Relaxed structures from a DFT study of B on Si's site at the 90° Shockley partial in Si (Fd-3m)

They can include metastable forms and reference structures, such as a clean host or a free molecule. Learned potentials proposed many of the starting structures, and made any amorphous part.

The defect in the dipole's cell (BSi575), relaxed in r2SCAN:
576
Lattice="18.8433 -18.9121 -0.0004 21.0148 18.9121 -0.0003 0 0 15.3992" pbc="T T T"
Si 23.083 -12.989 0.047
Si 18.671 -12.201 0.044
Si 25.257 -12.153 0.036
Si 11.93 -9.851 0.036
Si 18.641 -9.839 -0.001
Si 14.169 -9.048 0.002
Si 9.706 -5.788 0.05
Si 26.256 9.054 0.002
Si 28.495 9.856 0.036
Si 15.16 12.171 0.036
Si 21.751 12.212 0.044
Si 17.333 13.004 0.046
Si 21.005 -16.151 0.108
Si 16.552 -15.35 0.098
Si 16.454 -12.989 0.053
Si 7.475 -6.657 0.056
Si 9.695 -3.372 0.07
Si 31.775 -2.899 0.129
Si 5.063 -2.749 0.114
Si 35.354 2.755 0.113
Si 8.647 2.9 0.13
Si 30.73 3.371 0.074
Si 4.34 3.569 0.106
Si 30.718 5.789 0.051
Si 32.948 6.661 0.055
Si 23.968 12.996 0.053
Si 17.21 15.357 0.118
Si 23.864 15.358 0.099
Si 19.396 16.159 0.114
Si 37.937 -0.393 0.2
Si 2.478 0.402 0.2
Si 4.736 -0.393 0.266
Si 35.68 0.399 0.267
Si 31.333 -0.622 0.537
Si 9.089 0.621 0.535
Si 11.36 0.63 1.422
Si 29.072 -0.705 1.464
Si 15.746 -0.393 1.686
Si 22.421 -0.385 1.747
Si 18.009 0.395 1.746
Si 24.684 0.401 1.688
Si 26.381 -5.91 1.85
Si 26.516 -3.575 1.825
Si 13.151 -3.472 1.823
Si 19.909 -3.538 1.821
Si 15.452 -2.74 1.815
Si 22.147 -2.735 1.81
Si 18.288 2.746 1.809
Si 24.978 2.747 1.816
Si 11.776 2.912 1.78
Si 20.524 3.55 1.82
Si 27.279 3.477 1.825
Si 13.989 3.602 1.796
Si 14.05 5.943 1.837
Si 15.294 -9.838 1.932
Si 21.952 -9.839 1.918
Si 28.522 -9.787 1.864
Si 17.526 -9.053 1.918
Si 24.149 -9.029 1.906
Si 17.562 -6.689 1.874
Si 24.177 -6.686 1.863
Si 30.702 -6.728 1.908
Si 13.086 -5.854 1.88
Si 19.795 -5.899 1.863
Si 20.632 5.91 1.863
Si 27.34 5.858 1.88
Si 16.257 6.707 1.859
Si 22.866 6.699 1.873
Si 9.687 6.809 1.858
Si 16.277 9.052 1.904
Si 22.899 9.063 1.918
Si 25.131 9.845 1.932
Si 11.891 9.859 1.879
Si 18.475 9.856 1.915
Si 17.692 -16.142 2.031
Si 19.891 -15.349 2.025
Si 13.089 -13.02 1.986
Si 19.786 -12.991 1.975
Si 15.316 -12.21 1.972
Si 21.985 -12.195 1.965
Si 10.815 -9.026 1.962
Si 10.828 -6.621 1.963
Si 32.903 -5.976 1.958
Si 6.318 -5.887 1.986
Si 6.242 -3.514 2.026
Si 28.777 -3.005 2.014
Si 8.465 -2.649 2.032
Si 31.957 2.644 2.035
Si 5.439 2.77 2.041
Si 34.175 3.519 2.025
Si 7.568 3.665 2.042
Si 7.509 5.998 1.968
Si 29.597 6.627 1.962
Si 29.61 9.032 1.962
Si 18.434 12.212 1.965
Si 25.106 12.217 1.972
Si 20.634 13.003 1.974
Si 20.523 15.36 2.025
Si 22.724 16.151 2.032
Si 32.802 -3.65 2.074
Si 34.941 -2.763 2.056
Si 1.406 -0.399 2.119
Si 39.012 0.408 2.118
Si 34.61 -0.412 2.216
Si 5.804 0.422 2.214
Si 8.085 -0.311 2.394
Si 32.33 0.305 2.402
Si 12.375 -0.303 3.417
Si 28.06 0.305 3.418
Si 25.763 -0.402 3.586
Si 14.669 0.409 3.586
B 29.65 -3.74 3.744
Si 16.557 -3.536 3.746
Si 23.215 -3.526 3.738
Si 18.82 -2.75 3.742
Si 25.44 -2.748 3.713
Si 12.026 -2.645 3.74
Si 19.087 -0.398 3.678
Si 21.343 0.408 3.677
Si 28.399 2.647 3.741
Si 14.997 2.754 3.713
Si 21.613 2.76 3.742
Si 17.221 3.541 3.736
Si 23.875 3.546 3.745
Si 10.773 3.762 3.731
Si 18.639 -9.839 3.848
Si 25.248 -9.798 3.834
Si 20.855 -9.046 3.836
Si 27.447 -9.002 3.786
Si 14.2 -6.666 3.809
Si 20.889 -6.686 3.793
Si 27.488 -6.674 3.767
Si 16.454 -5.9 3.794
Si 23.103 -5.883 3.78
Si 29.647 -5.761 3.767
Si 17.323 5.899 3.78
Si 23.974 5.91 3.794
Si 10.778 6.067 3.77
Si 19.539 6.7 3.791
Si 26.229 6.673 3.809
Si 12.996 6.751 3.766
Si 12.994 9.073 3.786
Si 19.569 9.06 3.835
Si 15.193 9.844 3.831
Si 21.785 9.85 3.848
Si 16.553 -15.35 3.948
Si 16.454 -12.989 3.902
Si 23.09 -12.981 3.896
Si 18.67 -12.201 3.893
Si 25.265 -12.138 3.885
Si 11.93 -9.85 3.886
Si 14.169 -9.048 3.852
Si 7.475 -6.656 3.906
Si 9.706 -5.788 3.9
Si 9.696 -3.371 3.92
Si 31.523 -2.996 3.944
Si 30.726 3.376 3.918
Si 30.718 5.792 3.899
Si 32.947 6.663 3.905
Si 26.257 9.054 3.853
Si 28.495 9.856 3.886
Si 15.153 12.178 3.883
Si 21.751 12.212 3.893
Si 17.331 13.004 3.894
Si 23.968 12.997 3.903
Si 23.864 15.358 3.949
Si 21.009 -16.148 3.958
Si 5.064 -2.749 3.964
Si 37.939 -0.393 4.05
Si 35.356 2.755 3.962
Si 8.648 2.899 3.979
Si 4.344 3.575 3.955
Si 17.226 15.357 3.953
Si 19.407 16.161 3.957
Si 4.737 -0.392 4.115
Si 2.479 0.404 4.05
Si 35.681 0.4 4.115
Si 31.315 -0.667 4.368
Si 9.089 0.62 4.385
Si 29.059 -0.667 5.257
Si 11.361 0.63 5.272
Si 28.756 -3.001 5.408
Si 15.746 -0.393 5.536
Si 24.685 0.402 5.532
Si 26.502 -3.581 5.622
Si 22.422 -0.385 5.596
Si 18.009 0.396 5.596
Si 11.776 2.913 5.63
Si 13.99 3.603 5.646
Si 28.523 -9.786 5.705
Si 17.562 -6.689 5.724
Si 24.173 -6.688 5.709
Si 30.705 -6.729 5.651
Si 13.086 -5.853 5.73
Si 19.795 -5.899 5.713
Si 26.377 -5.915 5.673
Si 13.151 -3.472 5.673
Si 19.91 -3.538 5.672
Si 15.453 -2.739 5.665
Si 22.147 -2.735 5.658
Si 18.288 2.746 5.658
Si 24.978 2.747 5.665
Si 20.524 3.55 5.67
Si 27.279 3.477 5.672
Si 14.05 5.943 5.686
Si 20.632 5.91 5.712
Si 27.34 5.858 5.731
Si 16.258 6.708 5.708
Si 22.866 6.699 5.723
Si 9.687 6.809 5.704
Si 11.893 9.859 5.689
Si 13.088 -13.022 5.835
Si 19.786 -12.992 5.824
Si 15.315 -12.212 5.821
Si 21.985 -12.196 5.814
Si 15.294 -9.839 5.781
Si 21.951 -9.84 5.765
Si 17.526 -9.054 5.768
Si 10.815 -9.026 5.812
Si 24.148 -9.031 5.752
Si 10.828 -6.621 5.813
Si 32.899 -5.968 5.812
Si 6.318 -5.887 5.836
Si 32.784 -3.637 5.825
Si 7.509 5.999 5.816
Si 29.598 6.627 5.812
Si 29.611 9.032 5.812
Si 16.277 9.053 5.75
Si 22.899 9.064 5.768
Si 25.131 9.845 5.782
Si 18.475 9.856 5.765
Si 18.434 12.212 5.811
Si 25.106 12.217 5.822
Si 20.635 13.003 5.823
Si 17.692 -16.142 5.88
Si 19.892 -15.349 5.874
Si 6.243 -3.514 5.875
Si 34.933 -2.763 5.865
Si 8.465 -2.648 5.882
Si 31.953 2.638 5.872
Si 5.439 2.771 5.891
Si 34.172 3.515 5.871
Si 7.568 3.666 5.891
Si 20.523 15.36 5.873
Si 22.725 16.151 5.882
Si 1.406 -0.399 5.968
Si 39.012 0.408 5.968
Si 34.604 -0.414 6.058
Si 5.804 0.423 6.064
Si 8.085 -0.31 6.244
Si 32.316 0.293 6.22
Si 12.375 -0.303 7.267
Si 28.057 0.284 7.252
Si 25.762 -0.399 7.434
Si 14.67 0.409 7.436
Si 29.63 -3.733 7.503
Si 25.469 -2.745 7.539
Si 19.088 -0.397 7.528
Si 21.344 0.408 7.527
Si 27.426 -9.037 7.633
Si 20.892 -6.685 7.642
Si 27.433 -6.717 7.607
Si 29.655 -6.037 7.604
Si 16.454 -5.9 7.644
Si 23.107 -5.883 7.627
Si 16.557 -3.536 7.597
Si 23.236 -3.526 7.577
Si 18.82 -2.75 7.592
Si 12.027 -2.645 7.59
Si 28.402 2.633 7.582
Si 14.998 2.754 7.563
Si 21.613 2.76 7.592
Si 17.221 3.541 7.586
Si 23.875 3.546 7.595
Si 10.774 3.764 7.58
Si 17.324 5.899 7.629
Si 23.973 5.91 7.644
Si 10.778 6.069 7.617
Si 19.539 6.7 7.641
Si 12.993 6.763 7.608
Si 12.989 9.089 7.619
Si 23.083 -12.989 7.745
Si 18.67 -12.201 7.742
Si 25.257 -12.153 7.734
Si 11.93 -9.851 7.735
Si 18.641 -9.839 7.698
Si 25.229 -9.818 7.682
Si 14.169 -9.048 7.702
Si 20.857 -9.045 7.685
Si 14.2 -6.666 7.659
Si 30.718 5.788 7.747
Si 26.229 6.673 7.66
Si 19.57 9.06 7.685
Si 26.257 9.055 7.703
Si 15.193 9.843 7.678
Si 21.786 9.85 7.698
Si 28.495 9.856 7.736
Si 15.158 12.176 7.725
Si 21.751 12.212 7.742
Si 17.333 13.005 7.741
Si 21.006 -16.151 7.807
Si 16.551 -15.351 7.796
Si 16.454 -12.989 7.751
Si 7.475 -6.656 7.756
Si 9.706 -5.788 7.75
Si 9.696 -3.371 7.771
Si 31.764 -2.899 7.808
Si 5.064 -2.749 7.814
Si 35.353 2.754 7.809
Si 8.648 2.9 7.828
Si 30.729 3.369 7.762
Si 4.341 3.569 7.805
Si 32.948 6.661 7.754
Si 23.968 12.996 7.753
Si 17.205 15.358 7.784
Si 23.865 15.358 7.798
Si 19.392 16.159 7.798
Si 37.935 -0.393 7.896
Si 2.479 0.402 7.9
Si 4.736 -0.392 7.965
Si 35.677 0.398 7.959
Si 31.331 -0.621 8.227
Si 9.089 0.622 8.234
Si 29.064 -0.625 9.122
Si 11.36 0.631 9.121
Si 28.657 -2.91 9.447
Si 15.747 -0.392 9.387
Si 22.424 -0.385 9.445
Si 18.011 0.395 9.447
Si 24.686 0.401 9.383
Si 30.732 -6.777 9.548
Si 26.378 -5.921 9.531
Si 26.441 -3.582 9.493
Si 13.152 -3.472 9.524
Si 19.918 -3.538 9.518
Si 15.455 -2.739 9.517
Si 22.16 -2.736 9.501
Si 18.288 2.746 9.509
Si 24.979 2.747 9.514
Si 11.776 2.914 9.479
Si 20.525 3.549 9.521
Si 27.282 3.469 9.518
Si 13.989 3.607 9.492
Si 14.048 5.948 9.53
Si 15.295 -9.838 9.631
Si 21.949 -9.841 9.616
Si 28.519 -9.791 9.557
Si 17.528 -9.053 9.617
Si 24.145 -9.034 9.602
Si 17.564 -6.688 9.574
Si 24.171 -6.689 9.559
Si 13.086 -5.853 9.58
Si 19.798 -5.898 9.562
Si 20.632 5.91 9.563
Si 27.342 5.853 9.578
Si 16.257 6.707 9.557
Si 22.866 6.699 9.574
Si 9.686 6.805 9.555
Si 16.276 9.052 9.598
Si 22.898 9.063 9.619
Si 11.903 9.82 9.556
Si 25.131 9.844 9.633
Si 18.474 9.857 9.613
Si 17.69 -16.143 9.729
Si 19.89 -15.35 9.724
Si 13.09 -13.019 9.685
Si 19.785 -12.993 9.674
Si 15.317 -12.21 9.671
Si 21.983 -12.197 9.664
Si 10.815 -9.027 9.662
Si 10.828 -6.621 9.663
Si 32.915 -5.98 9.661
Si 6.318 -5.888 9.686
Si 32.842 -3.649 9.727
Si 6.241 -3.515 9.726
Si 34.974 -2.76 9.734
Si 8.464 -2.648 9.732
Si 31.956 2.652 9.727
Si 5.438 2.769 9.741
Si 34.177 3.52 9.722
Si 7.567 3.663 9.741
Si 7.507 5.995 9.666
Si 29.598 6.624 9.66
Si 29.611 9.03 9.661
Si 18.434 12.213 9.66
Si 25.106 12.216 9.673
Si 20.634 13.003 9.672
Si 20.516 15.36 9.717
Si 22.719 16.15 9.728
Si 1.404 -0.4 9.817
Si 39.01 0.407 9.816
Si 34.613 -0.413 9.911
Si 5.804 0.421 9.914
Si 8.085 -0.31 10.094
Si 32.332 0.315 10.088
Si 12.374 -0.302 11.116
Si 28.057 0.303 11.122
Si 25.761 -0.396 11.287
Si 14.668 0.413 11.285
Si 29.643 -3.743 11.432
Si 16.564 -3.536 11.447
Si 23.216 -3.526 11.439
Si 18.831 -2.751 11.442
Si 25.439 -2.739 11.414
Si 12.026 -2.645 11.439
Si 19.09 -0.398 11.378
Si 21.347 0.406 11.378
Si 28.402 2.646 11.441
Si 14.995 2.76 11.412
Si 21.615 2.758 11.442
Si 17.22 3.541 11.436
Si 23.878 3.544 11.446
Si 10.773 3.762 11.431
Si 18.64 -9.839 11.548
Si 25.227 -9.821 11.534
Si 20.855 -9.046 11.536
Si 27.424 -9.043 11.486
Si 14.201 -6.666 11.509
Si 20.891 -6.686 11.493
Si 27.426 -6.723 11.466
Si 29.647 -6.046 11.466
Si 16.456 -5.9 11.494
Si 23.107 -5.884 11.48
Si 17.322 5.899 11.479
Si 23.975 5.907 11.494
Si 10.778 6.067 11.469
Si 12.997 6.747 11.465
Si 19.537 6.701 11.491
Si 26.232 6.665 11.511
Si 12.997 9.067 11.486
Si 19.567 9.061 11.535
Si 15.197 9.837 11.53
Si 21.784 9.851 11.547
Si 16.552 -15.35 11.647
Si 16.454 -12.989 11.602
Si 23.082 -12.991 11.596
Si 18.67 -12.201 11.593
Si 25.256 -12.155 11.585
Si 11.931 -9.85 11.586
Si 14.17 -9.048 11.552
Si 7.475 -6.658 11.605
Si 9.706 -5.788 11.6
Si 9.695 -3.372 11.62
Si 30.73 3.376 11.618
Si 30.719 5.792 11.599
Si 32.949 6.662 11.604
Si 26.258 9.049 11.553
Si 28.496 9.854 11.586
Si 15.164 12.17 11.581
Si 21.75 12.213 11.592
Si 17.338 13.003 11.593
Si 23.966 12.997 11.602
Si 23.859 15.358 11.648
Si 21.004 -16.152 11.657
Si 31.772 -2.889 11.671
Si 5.059 -2.75 11.663
Si 37.939 -0.393 11.748
Si 2.477 0.401 11.749
Si 35.354 2.756 11.661
Si 8.647 2.899 11.679
Si 4.34 3.568 11.655
Si 17.23 15.356 11.651
Si 19.409 16.16 11.656
Si 4.735 -0.393 11.815
Si 35.681 0.4 11.814
Si 31.333 -0.612 12.083
Si 9.089 0.62 12.084
Si 29.065 -0.628 12.984
Si 11.36 0.631 12.972
Si 15.746 -0.392 13.234
Si 24.69 0.4 13.24
Si 22.426 -0.386 13.299
Si 18.009 0.396 13.295
Si 11.775 2.914 13.33
Si 13.988 3.607 13.348
Si 28.519 -9.791 13.411
Si 30.732 -6.779 13.408
Si 17.564 -6.688 13.424
Si 24.172 -6.689 13.412
Si 13.086 -5.854 13.429
Si 19.799 -5.898 13.414
Si 26.378 -5.921 13.391
Si 26.442 -3.582 13.352
Si 13.152 -3.472 13.371
Si 19.919 -3.538 13.376
Si 28.659 -2.908 13.365
Si 15.454 -2.739 13.363
Si 22.161 -2.737 13.369
Si 18.288 2.746 13.357
Si 24.98 2.745 13.367
Si 20.524 3.549 13.369
Si 27.285 3.462 13.382
Si 27.343 5.848 13.435
Si 14.047 5.948 13.392
Si 20.632 5.91 13.411
Si 16.257 6.706 13.409
Si 22.866 6.699 13.422
Si 9.685 6.805 13.406
Si 11.903 9.819 13.41
Si 13.09 -13.019 13.535
Si 19.785 -12.993 13.524
Si 15.317 -12.21 13.521
Si 21.984 -12.197 13.514
Si 15.296 -9.838 13.481
Si 21.949 -9.841 13.467
Si 17.528 -9.053 13.468
Si 10.815 -9.027 13.512
Si 24.146 -9.034 13.454
Si 10.828 -6.621 13.512
Si 32.915 -5.982 13.511
Si 6.318 -5.888 13.535
Si 7.507 5.995 13.517
Si 29.598 6.624 13.513
Si 29.611 9.03 13.512
Si 16.277 9.05 13.453
Si 22.898 9.063 13.467
Si 25.131 9.844 13.48
Si 18.474 9.856 13.466
Si 18.435 12.212 13.515
Si 25.105 12.217 13.521
Si 20.635 13.003 13.524
Si 17.691 -16.143 13.581
Si 19.89 -15.35 13.574
Si 32.845 -3.652 13.586
Si 6.241 -3.515 13.574
Si 34.975 -2.76 13.589
Si 8.464 -2.649 13.581
Si 31.957 2.651 13.582
Si 5.438 2.769 13.591
Si 34.177 3.52 13.574
Si 7.567 3.663 13.591
Si 20.517 15.36 13.578
Si 22.72 16.15 13.583
Si 1.405 -0.401 13.669
Si 39.011 0.407 13.668
Si 34.614 -0.412 13.763
Si 5.803 0.421 13.763
Si 8.084 -0.311 13.944
Si 32.333 0.314 13.948
Si 12.375 -0.303 14.966
Si 28.071 0.27 15.005
Si 25.767 -0.401 15.142
Si 14.669 0.409 15.135
Si 19.087 -0.398 15.227
Si 21.343 0.408 15.227
Si 27.425 -9.038 15.339
Si 20.893 -6.685 15.344
Si 27.433 -6.718 15.326
Si 29.655 -6.039 15.327
Si 16.454 -5.9 15.343
Si 23.109 -5.882 15.334
Si 16.557 -3.536 15.295
Si 23.239 -3.526 15.302
Si 18.82 -2.75 15.291
Si 25.473 -2.745 15.291
Si 12.026 -2.646 15.289
Si 28.407 2.625 15.304
Si 14.997 2.753 15.262
Si 21.613 2.76 15.291
Si 17.221 3.54 15.286
Si 23.875 3.545 15.296
Si 10.773 3.763 15.281
Si 17.323 5.898 15.33
Si 23.973 5.909 15.343
Si 10.778 6.069 15.321
Si 19.539 6.7 15.341
Si 12.992 6.763 15.323
Si 25.229 -9.819 15.385
Si 20.857 -9.045 15.387
Si 14.199 -6.666 15.358
Si 29.632 -3.736 15.361
Si 26.228 6.672 15.359
Si 12.988 9.089 15.353
Si 19.569 9.06 15.385
Si 15.194 9.839 15.382
Si 21.785 9.85 15.397
